Relaxed structures: amorphous Si63B25Zn12 oxide

A learned potential made each cell by melting and quenching, and DFT then relaxed it at 0 K.

A cell of the glass, with its volume free (B10O65Si23Zn4), relaxed in r2SCAN+rVV10:
102
Lattice="11.4417 0 0 0 11.4417 0 0 0 11.4417" pbc="T T T"
O 2.916 4.452 0.081
Si 1.725 3.345 0.216
O 3.035 7.09 0.205
O 0.304 4.099 0.36
O 3.794 10.718 0.398
B 6.954 2.295 0.528
Zn 7.914 5.604 0.47
O 9.754 5.833 0.699
Zn 10.808 7.656 0.902
O 7.002 3.586 1.009
O 6.428 1.249 1.239
Si 10.593 4.614 1.395
O 2.059 2.61 1.657
O 9.577 3.39 1.7
Si 3.04 7.382 1.796
Si 3.132 10.506 1.819
B 6.119 4.213 1.89
O 1.803 11.417 2.037
O 2.791 8.934 2.111
O 11.179 1.428 2.193
O 4.95 3.724 2.193
O 6.689 5.424 2.331
O 4.447 6.829 2.388
Si 1.305 1.408 2.549
O 1.898 6.468 2.479
Si 7.054 0.627 2.6
O 8.617 1.052 2.553
Si 9.81 2.113 2.679
Zn 3.284 4.175 2.701
O 10.957 7.702 2.717
O 6.971 10.457 2.668
O 11.244 5.072 2.809
O 4.099 10.974 3.044
Si 5.85 6.579 3.142
O 6.776 7.896 3.059
Si 0.434 6.523 3.256
Si 6.663 9.331 3.788
O 6.34 1.241 3.91
O 1.54 1.77 4.103
O 9.952 2.626 4.186
O 2.376 4.283 4.247
B 4.161 10.359 4.267
O 5.188 9.477 4.477
O 5.63 6.099 4.662
O 0.647 6.697 4.854
Si 1.791 3.069 5.085
O 7.66 9.418 5.057
O 3.235 6.871 5.181
O 3.287 10.649 5.264
Si 6.605 1.595 5.467
O 7.753 2.72 5.553
Si 9.35 2.837 5.659
O 0.463 3.566 5.839
Si 1.809 7.353 5.769
O 1.715 8.962 5.803
Si 4.542 6.211 5.868
O 5.297 2.252 6.086
B 2.329 10.148 6.096
O 7.009 0.234 6.246
O 2.774 2.605 6.287
O 9.757 4.246 6.362
O 4.362 4.738 6.504
Si 7.354 10.104 6.497
O 9.957 1.66 6.624
B 11.102 4.259 6.679
Si 4.188 3.17 6.794
O 4.991 7.203 7.03
O 1.977 10.94 7.167
O 1.714 6.783 7.266
O 6.18 9.455 7.365
O 8.696 9.947 7.374
B 9.471 1.292 7.83
O 0.094 4.814 7.841
Si 5.271 8.353 8.124
O 8.294 1.843 8.308
O 4.28 2.892 8.398
Si 0.806 6.131 8.419
B 1.352 10.68 8.353
O 10.093 0.293 8.546
O 0.769 9.487 8.612
O 3.966 9.106 8.697
Si 9.103 10.466 8.849
O 11.111 7.164 8.912
B 4.546 1.706 9.008
O 5.783 1.151 9.062
O 6.094 7.628 9.342
O 1.347 0.202 9.354
Si 7.341 1.183 9.453
O 3.537 0.961 9.574
Si 11.275 8.622 9.616
O 1.778 5.762 9.652
O 9.796 9.307 9.69
O 7.819 11.082 9.654
B 2.176 1.182 9.774
O 4.412 5.979 9.762
B 5.679 6.526 10.068
Zn 3.886 10.119 10.168
O 1.708 2.262 10.466
Si 3.065 5.835 10.614
O 7.512 2.119 10.751
O 6.381 5.978 11.05
O 0.388 8.485 11.098

A cell of the glass, with its volume free (B8O63Si23Zn5), relaxed in r2SCAN+rVV10:
99
Lattice="11.1436 0 0 0 11.1436 0 0 0 11.1436" pbc="T T T"
Si 3.775 4.171 0.123
O 10.973 4.458 0.143
O 1.492 8.663 0.3
B 8.192 2.852 0.591
O 4.931 3.261 0.775
B 10.737 3.31 0.85
O 9.536 2.671 0.86
O 5.277 9.238 1.048
Si 8.939 9.662 0.982
O 2.523 4.197 1.131
O 10.779 6.939 1.069
Si 0.358 8.351 1.395
O 8.273 11.04 1.454
O 0.61 2.823 1.622
O 10.498 9.592 1.582
O 7.379 2.952 1.703
O 8.162 8.399 1.746
B 1.696 3.584 2.015
Si 5.858 3.397 2.077
O 5.82 4.948 2.507
Si 4.592 8.979 2.5
Zn 8.701 1.176 2.622
O 3.147 9.623 2.558
O 4.609 7.354 2.709
O 0.877 8.076 2.959
O 5.305 2.383 3.22
Si 8.116 8.072 3.322
O 1.909 3.749 3.353
Si 5.576 6.263 3.413
O 9.253 2.546 3.636
O 5.533 9.693 3.61
O 7.017 6.95 3.683
Zn 1.833 10.047 3.671
O 9.534 7.519 3.842
O 0.185 5.638 3.877
Si 11.088 7.22 4.024
B 6.722 10.236 3.97
O 7.842 9.479 4.115
O 6.821 0.454 4.209
Si 1.034 4.42 4.532
Si 5.705 1.596 4.574
O 0.746 11.056 4.646
O 4.882 5.74 4.77
Si 9.766 2.602 5.111
O 0.083 3.331 5.278
O 4.438 0.932 5.363
O 6.401 2.663 5.548
O 0.361 7.76 5.51
O 2.041 5.07 5.591
O 9.844 1.141 5.815
Si 10.916 11.081 5.904
O 8.813 3.541 6.082
O 10.126 9.652 6.067
Si 5.244 5.884 6.342
B 10.754 8.506 6.38
Si 7.242 3.574 6.561
O 6.643 5.065 6.593
O 5.382 7.405 6.761
Si 4.335 0.688 6.983
Si 2.458 5.135 7.137
O 4.062 5.165 7.224
O 10.57 5.465 7.245
O 0.542 0.1 7.315
O 5.763 0.103 7.429
O 3.119 10.84 7.445
O 4.027 2.129 7.679
O 10.686 8.051 7.701
O 1.903 3.752 7.837
Zn 10.318 3.758 7.752
O 1.787 6.426 7.883
O 7.581 9.382 7.947
O 7.225 2.991 8.048
Si 0.178 6.546 8.116
Zn 6.589 7.714 8.074
Si 1.76 11.116 8.333
Si 6.785 10.648 8.547
Si 2.837 2.672 8.638
O 9.75 2.454 8.844
Zn 9.135 8.643 8.918
O 7.835 0.625 8.998
O 1.955 1.396 9.1
Si 8.192 2.19 9.082
O 8.022 6.902 9.051
O 1.354 9.975 9.428
O 11.006 6.532 9.692
O 5.867 10.184 9.809
O 3.414 3.453 9.891
O 5.308 7.647 10.045
B 7.771 6.138 10.135
O 3.423 9.475 10.337
B 2.079 9.366 10.427
O 7.665 2.754 10.516
O 6.507 5.664 10.466
B 5.324 6.329 10.499
Si 4.964 9.15 10.628
O 9.027 9.367 10.584
O 4.194 5.716 10.944
O 8.768 5.728 10.981
Si 10.368 5.923 11.037

A cell of the glass, with its volume free (B10O65Si23Zn4), relaxed in r2SCAN+rVV10:
102
Lattice="10.9021 0 0 0 10.9021 0 0 0 10.9021" pbc="T T T"
Si 4.856 9.929 0.129
O 2.971 3.352 0.188
O 7.948 7.638 0.298
O 5.09 4.844 0.439
O 0.216 5.127 0.707
O 8.522 5.224 1.075
Si 3.656 4.424 1.167
O 2.019 8.671 1.174
Zn 7.382 3.294 1.303
O 8.968 2.344 1.389
O 2.586 5.631 1.486
Si 8.225 6.771 1.635
O 4.88 9.902 1.742
Si 1.17 5.014 2.009
O 9.512 7.439 2.344
O 4.695 1.501 2.428
O 1.324 3.444 2.364
O 8.514 0 2.498
O 6.954 6.581 2.582
Si 9.278 1.442 2.666
O 4.012 3.967 2.669
Si 1.791 9.205 2.68
Si 4.189 0.005 2.795
O 2.583 10.627 2.772
O 0.187 9.141 2.876
O 10.884 1.294 2.968
O 6.512 3.481 3.015
O 7.093 9.105 3.193
Si 5.023 2.873 3.256
O 0.572 5.738 3.334
B 10.243 8.152 3.275
B 8.099 10.026 3.446
Si 0.892 2.475 3.588
O 4.818 7.662 3.566
Si 6.413 7.704 3.623
O 2.356 8.255 3.858
O 8.797 2.188 4.048
O 4.705 10.59 4.314
O 6.798 0.85 4.439
O 2.149 1.833 4.385
Zn 7.678 4.347 4.442
O 0.18 3.481 4.65
Si 3.591 7.568 4.609
O 10.015 7.947 4.628
O 8.782 9.925 4.633
Si 10.742 5.076 4.671
O 9.197 5.364 4.711
O 4.616 2.605 4.81
O 3.201 6.027 4.939
B 5.725 0.271 5.015
O 6.855 7.191 5.084
Si 7.831 1.841 5.316
B 9.169 8.787 5.292
Si 3.175 2.353 5.514
O 7.197 3.19 5.866
O 0.77 5.628 5.983
O 3.95 8.265 6.018
O 2.638 3.723 6.146
Si 2.395 5.299 6.12
O 5.734 0.27 6.367
O 8.615 1.056 6.486
O 8.607 8.474 6.506
Si 7.234 7.626 6.599
O 3.309 1.282 6.722
B 4.707 8.829 6.992
O 5.254 5.565 7.228
O 6.013 8.493 7.23
Si 4.516 0.457 7.408
O 7.509 6.31 7.499
O 2.805 5.827 7.609
O 4.131 9.828 7.781
B 6.457 5.525 7.898
O 0.255 8.144 7.919
Si 9.161 1.1 7.989
Zn 0.531 6.337 8.067
O 10.154 2.401 8.179
B 4.157 5.603 8.17
O 10.097 10.707 8.162
O 5.152 1.348 8.59
O 0.583 4.376 8.664
Si 10.578 9.314 8.838
B 10.361 3.539 8.872
O 4.137 4.207 8.879
O 7.876 1.182 9.013
O 6.645 4.802 9.061
O 4.519 6.54 9.185
Zn 2.251 3.892 9.473
Si 6.392 1.269 9.63
O 9.217 8.845 9.634
O 2.754 7.978 9.729
B 4.087 7.648 9.793
O 9.473 3.908 9.855
Si 5.439 4.133 9.912
O 9.684 6.538 9.977
O 0.794 9.761 9.957
B 8.931 7.695 10.243
O 6.187 2.716 10.457
O 5.02 8.424 10.455
O 6.062 0.008 10.572
Si 2.18 9.252 10.572
O 3.348 10.411 10.574
Si 9.723 5.149 10.844

A cell of the glass, with its volume free (B8O63Si23Zn5), relaxed in r2SCAN+rVV10:
99
Lattice="11.5831 0 0 0 11.5831 0 0 0 11.5831" pbc="T T T"
Si 2.465 2.436 0.027
O 3.903 3.079 0.243
Si 5.476 2.975 0.538
Si 11.348 3.025 0.711
O 1.357 3.436 0.709
Zn 7.51 5.027 0.731
O 0.295 7 0.727
O 2.277 0.981 0.758
O 7.417 11.092 0.807
O 9.318 7.503 0.988
Si 5.837 11.471 1.006
O 5.76 1.501 1.167
O 10.289 3.99 1.433
O 11.35 1.58 1.466
O 5.971 4.184 1.459
O 9.598 10.578 1.593
Si 10.697 7.282 1.827
B 8.267 10.751 1.832
Si 1.116 0.728 1.85
O 0.639 10.784 1.984
O 5.333 10.631 2.304
O 8.102 4.963 2.627
Si 10.83 10.187 2.586
O 11.015 8.6 2.702
Si 9.681 4.687 2.788
O 10.532 6.067 2.893
O 7.787 10.596 3.121
O 1.771 1.283 3.251
Zn 6.247 4.654 3.37
Si 6.257 10.34 3.608
O 4.533 3.8 3.84
O 9.91 3.657 4.004
O 10.565 10.851 4.04
O 5.498 6.286 4.23
O 6.234 8.865 4.258
B 10.429 0.538 4.49
B 1.215 1.543 4.467
O 3.746 8.219 4.491
O 9.227 1.142 4.745
O 11.496 1.352 4.741
Zn 3.785 5.32 4.669
O 5.67 11.388 4.689
Zn 3.965 2.451 4.847
Si 5.259 7.735 4.879
O 2.299 6.464 5.113
B 2.586 7.804 5.107
Si 9.261 2.72 5.157
O 2.01 2.139 5.435
O 7.688 3.116 5.432
O 1.814 8.738 5.76
Si 4.935 11.361 6.119
O 1.799 11.463 6.146
O 3.973 1.105 6.167
O 3.96 10.119 6.449
B 2.401 1.139 6.494
O 10.046 3.08 6.525
O 5.853 4.516 6.495
Zn 1.495 5.275 6.515
O 5.36 7.63 6.513
O 11.28 5.484 6.555
Si 2.327 10.018 6.631
O 3.272 4.583 6.732
Si 7.373 4.036 6.759
O 8.545 5.166 6.809
Si 10.078 4.621 7.132
O 6.156 11.427 7.161
Si 4.632 4.559 7.594
O 2.278 1.522 7.822
Si 5.072 7.446 8.1
O 7.367 3.244 8.189
O 1.841 9.768 8.164
O 0.918 3.357 8.542
O 4.95 5.872 8.476
O 3.624 7.998 8.547
O 4.795 3.259 8.567
O 10.154 4.481 8.743
B 1.826 2.338 8.775
Si 6.088 11.297 8.761
O 6.252 8.108 8.962
O 4.583 10.775 9.104
Si 6.212 2.748 9.214
Si 2.459 8.812 9.317
O 7.187 10.269 9.312
O 6.312 1.159 9.403
Si 11.438 4.047 9.585
B 7.176 8.923 9.561
O 1.377 7.82 9.971
O 2.261 2.14 10.054
O 0.579 5.341 10.246
O 10.376 7.282 10.178
O 8.08 8.467 10.448
B 4.16 10.5 10.378
O 3.084 9.687 10.551
O 10.957 2.985 10.722
O 6.328 3.268 10.743
Si 0.278 6.877 10.678
O 8.202 5.829 10.862
Si 8.957 7.225 10.984
O 4.891 10.997 11.402

A cell of the glass, with its volume free (B10O65Si23Zn4), relaxed in r2SCAN+rVV10:
102
Lattice="11.2711 0 0 0 11.2711 0 0 0 11.2711" pbc="T T T"
O 6.787 4.03 0.034
O 5.528 9.594 0.019
O 4.756 6.432 0.121
B 6.093 6.8 0.155
O 8.736 9.642 0.309
Si 1.237 0.92 0.38
O 9.126 2.757 0.438
Si 8.3 4.165 0.45
O 1.779 6.266 0.57
Zn 3.241 7.535 0.633
O 0.409 10.918 0.996
O 3.145 9.338 1.076
O 6.808 6.779 1.301
Si 4.657 9.756 1.385
B 8.637 10.393 1.444
O 7.626 0.045 1.567
O 1.863 1.724 1.646
B 1.241 6.09 1.838
O 8.449 4.836 1.933
O 5.048 11.206 2.053
O 0.886 4.863 2.271
O 9.567 10.266 2.446
Si 7.519 6.026 2.509
O 5.218 8.634 2.459
Si 11.127 10.669 2.512
O 1.172 7.198 2.639
Si 6.503 0.258 2.704
Si 1.535 1.546 3.23
O 0.094 0.783 3.326
O 6.547 1.758 3.342
O 8.371 7.14 3.294
O 0.681 9.583 3.364
O 6.439 5.479 3.604
O 2.728 0.724 3.936
Si 0.761 4.414 3.854
Si 0.714 8.087 3.921
O 6.859 10.495 3.889
O 1.376 2.935 3.984
O 3.87 6.966 4.01
Si 4.673 8.375 3.958
O 10.53 4.563 4.33
O 3.723 9.615 4.373
O 10.574 7.646 4.507
B 6.712 2.246 4.611
O 7.246 3.549 4.731
B 6.448 4.721 4.721
O 1.856 5.287 4.685
Si 9.015 7.49 4.716
O 5.91 8.327 5.013
Si 2.724 6.559 5.104
Si 3.195 10.967 5.08
O 1.742 7.848 5.157
Si 6.967 9.554 5.2
Zn 9.328 3.684 5.337
O 8.427 8.885 5.326
O 6.414 1.571 5.733
O 5.709 5.028 5.805
O 8.677 6.298 5.815
O 4.426 0.332 5.928
B 5.778 0.388 6.032
O 1.938 10.683 6.033
O 6.53 10.557 6.401
O 3.454 6.255 6.51
O 9.068 2.616 6.799
Si 4.673 5.306 7.009
B 1.535 10.266 7.266
Si 8.799 6.68 7.406
O 0.337 9.635 7.37
O 4.154 3.884 7.54
O 11.2 3.368 7.574
O 10.169 7.482 7.59
B 9.896 2.875 7.79
O 7.498 7.543 7.812
O 5.368 6.077 8.249
O 8.869 5.323 8.304
O 2.881 1.773 8.417
O 2.298 10.491 8.376
B 0.536 4.182 8.462
Si 10.876 8.677 8.458
O 1.858 4.292 8.641
Si 3.202 3.332 8.739
Si 6.207 7.357 8.766
O 5.32 8.711 8.805
O 9.559 2.807 9.146
O 9.632 9.483 9.107
Si 3.071 0.364 9.2
O 11.041 5.034 9.295
O 4.636 11.214 9.345
B 9.605 5.064 9.432
O 0.614 8.062 9.523
O 7.196 10.427 9.492
Si 5.654 10.021 9.731
Si 8.691 10.31 10.093
O 3.763 3.481 10.205
Zn 0.813 6.404 10.239
O 9.278 0.516 10.286
O 6.765 7.081 10.263
Si 9.868 1.971 10.51
O 2.422 0.47 10.673
O 9.16 5.138 10.694
O 0.193 1.859 10.807
Zn 5.062 4.492 10.931

A cell of the glass, with its volume free (B8O62Si23Zn4), relaxed in r2SCAN+rVV10:
97
Lattice="11.0951 0 0 0 11.0951 0 0 0 11.0951" pbc="T T T"
Zn 10.97 0.387 0.052
O 2.675 3.617 0.084
O 3.848 1.301 0.328
O 7.037 10.838 0.31
Si 8.114 0.908 0.427
O 0.629 1.966 0.527
O 7.177 4.637 0.562
O 4.447 5.744 0.65
O 1.58 6.458 0.607
O 7.411 2.297 0.681
Zn 10.006 8.199 0.668
B 6.601 3.446 0.79
O 5.381 8.926 0.834
Si 3.745 2.76 1.013
O 2.754 9.645 1.094
O 5.274 3.26 1.163
O 10.137 6.269 1.255
O 9.271 0.557 1.522
Zn 8.462 5.409 1.676
Si 0.549 5.942 1.764
Si 4.062 8.961 1.774
B 3.985 6.136 1.867
O 9.257 9.292 1.97
O 0.807 4.373 2.103
O 3.79 7.442 2.203
B 9.802 10.475 2.152
O 2.941 2.6 2.4
O 11.039 10.714 2.741
O 3.637 5.217 2.844
Si 1.619 3.284 3.038
O 0.831 6.861 3.068
O 4.28 9.84 3.111
O 7.735 5.834 3.303
O 0.583 2.14 3.495
Si 0.671 0.558 3.832
O 2.244 0.237 4.04
B 2.887 5.262 4.014
O 2.148 4.147 4.323
O 2.11 8.844 4.34
Si 3.178 10.04 4.287
Si 1.475 7.381 4.458
B 7.945 5.617 4.581
O 2.706 6.373 4.797
O 8.852 4.658 5.057
O 10.924 0.318 5.213
O 6.596 9.088 5.302
B 8.796 3.389 5.5
O 9.141 8.253 5.494
O 7.598 2.73 5.616
O 7.313 6.414 5.552
O 0.323 7.478 5.586
O 4.076 10.119 5.633
O 9.943 2.728 5.835
O 6.141 0.605 5.88
Si 7.593 7.947 5.914
Si 5.63 10.178 6.05
B 10.282 7.917 6.179
Si 10.808 1.467 6.334
O 1.22 1.984 6.629
Si 6.71 1.9 6.66
O 5.589 2.92 7.195
O 3.111 3.67 7.509
O 10.226 8.02 7.552
O 7.387 8.058 7.566
O 5.747 9.806 7.632
O 10.136 0.849 7.697
Si 1.614 3.118 7.707
O 0.46 4.267 7.702
O 7.554 1.37 7.966
B 6.602 8.963 8.241
Si 4.417 3.088 8.285
Si 9.011 1.552 8.626
O 9.512 5.637 8.61
O 4.053 1.585 8.775
O 9.35 3.112 8.794
Si 10.422 4.317 8.871
Si 10.185 7.114 8.863
O 1.479 2.423 9.175
O 0.587 6.794 9.315
O 4.863 4.003 9.543
O 3.106 5.882 9.541
O 5.757 6.448 9.54
O 6.774 8.967 9.614
Zn 7.483 6.903 9.749
O 2.259 10.946 9.913
Si 3.705 0.602 9.99
O 9.206 7.692 10.031
O 2.485 8.319 10.03
O 4.796 10.528 9.963
O 9.047 0.869 10.124
Si 4.604 5.531 10.127
Si 1.951 6.8 10.155
O 0.11 4.256 10.312
Si 1.217 3.074 10.656
Si 1.929 9.614 10.795
Si 5.981 9.836 10.753
O 0.31 9.621 11.02
